Relaxed crystal structures

Tl4SiS4 (P-421c), relaxed in PBE:
{"group": "P-42_1c", "cell": {"a": 8.33, "c": 8.156}, "sites": [["Tl", "8e", 0.2202, 0.6155, 0.0451], ["Si", "2a", 0, 0, 0], ["S", "8e", 0.0712, 0.2041, 0.1448]]}

LiTl3SiS4 (R3m), relaxed in PBE:
{"group": "R3m", "cell": {"a": 11.133, "c": 6.85}, "sites": [["Tl", "9b", 0.1629, -0.1629, 0.333], ["Si", "3a", 0, 0, 0.0142], ["Li", "3a", 0, 0, 0.6566], ["S", "3a", 0, 0, 0.3265], ["S", "9b", 0.1029, -0.1029, -0.1066]]}

Tl3AsS4 (I-43m), relaxed in PBE:
{"group": "I-43m", "cell": {"a": 7.809}, "sites": [["Tl", "6b", 0, 0.5, 0.5], ["As", "2a", 0, 0, 0], ["S", "8c", 0.1631, 0.1631, 0.1631]]}

Tl4SiS4 (Cc), relaxed in PBE:
{"group": "Cc", "cell": {"a": 12.996, "b": 11.788, "c": 7.808, "beta": 114.26}, "sites": [["Tl", "4a", 0.085, 0.1058, 0.014], ["Tl", "4a", 0.9089, 0.5122, 0.9461], ["Tl", "4a", 0.3053, 0.7306, 0.985], ["Tl", "4a", 0.7385, 0.8627, 0.9429], ["Si", "4a", 0.0218, 0.7922, -0.006], ["S", "4a", 0.1826, 0.86, 0.179], ["S", "4a", 0.9429, 0.7245, 0.1657], ["S", "4a", 0.0453, 0.6614, 0.8232], ["S", "4a", 0.9193, 0.9254, 0.816]]}

Tl4HfS4 (Cc), relaxed in PBE:
{"group": "Cc", "cell": {"a": 12.355, "b": 12.061, "c": 8.38, "beta": 109.96}, "sites": [["Tl", "4a", 0.085, 0.1157, 0.014], ["Tl", "4a", 0.909, 0.5177, 1.0028], ["Tl", "4a", 0.3151, 0.7286, 1.0662], ["Tl", "4a", 0.728, 0.8988, 1.0571], ["Hf", "4a", 0.0096, 0.8075, 1.0363], ["S", "4a", 0.1831, 0.8951, 0.2129], ["S", "4a", 0.9096, 0.724, 0.2038], ["S", "4a", 0.0534, 0.6655, 0.8704], ["S", "4a", 0.8843, 0.947, 0.8622]]}

Tl4HfS4 (I-4), relaxed in PBE:
{"group": "I-4", "cell": {"a": 9.242, "c": 7.442}, "sites": [["Tl", "8g", 0.1564, 0.624, -0.0282], ["Hf", "2a", 0, 0, 0], ["S", "8g", 0.0787, 0.2096, 0.1621]]}

Tl4ZrS4 (Cc), relaxed in PBE:
{"group": "Cc", "cell": {"a": 12.346, "b": 12.068, "c": 8.364, "beta": 109.73}, "sites": [["Tl", "4a", 0.085, 0.1159, 0.014], ["Tl", "4a", 0.9083, 0.5172, 0.0028], ["Tl", "4a", 0.3141, 0.7279, 0.0643], ["Tl", "4a", 0.7269, 0.8997, 0.0574], ["Zr", "4a", 0.009, 0.8077, 0.0354], ["S", "4a", 0.1836, 0.8961, 0.2131], ["S", "4a", 0.9073, 0.7235, 0.2037], ["S", "4a", 0.0541, 0.6642, 0.8695], ["S", "4a", 0.8829, 0.9485, 0.8603]]}

Tl4HfS4 (I41/a), relaxed in PBE:
{"group": "I4_1/a", "origin": 1, "cell": {"a": 8.711, "c": 16.019}, "sites": [["Tl", "16f", 0.2175, 0.6359, -0.0134], ["Hf", "4a", 0, 0, 0], ["S", "16f", 0.2222, -0.0664, 0.0807]]}

Tl4TiS4 (Cc), relaxed in PBE:
{"group": "Cc", "cell": {"a": 12.34, "b": 11.974, "c": 8.309, "beta": 111.29}, "sites": [["Tl", "4a", 0.085, 0.1126, 0.014], ["Tl", "4a", 0.9107, 0.5229, 0.0022], ["Tl", "4a", 0.3157, 0.7311, 0.0711], ["Tl", "4a", 0.7349, 0.8963, 0.0541], ["Ti", "4a", 0.0118, 0.8073, 0.0391], ["S", "4a", 0.1793, 0.8906, 0.2111], ["S", "4a", 0.9197, 0.7281, 0.2027], ["S", "4a", 0.0492, 0.6733, 0.8754], ["S", "4a", 0.8902, 0.941, 0.8675]]}
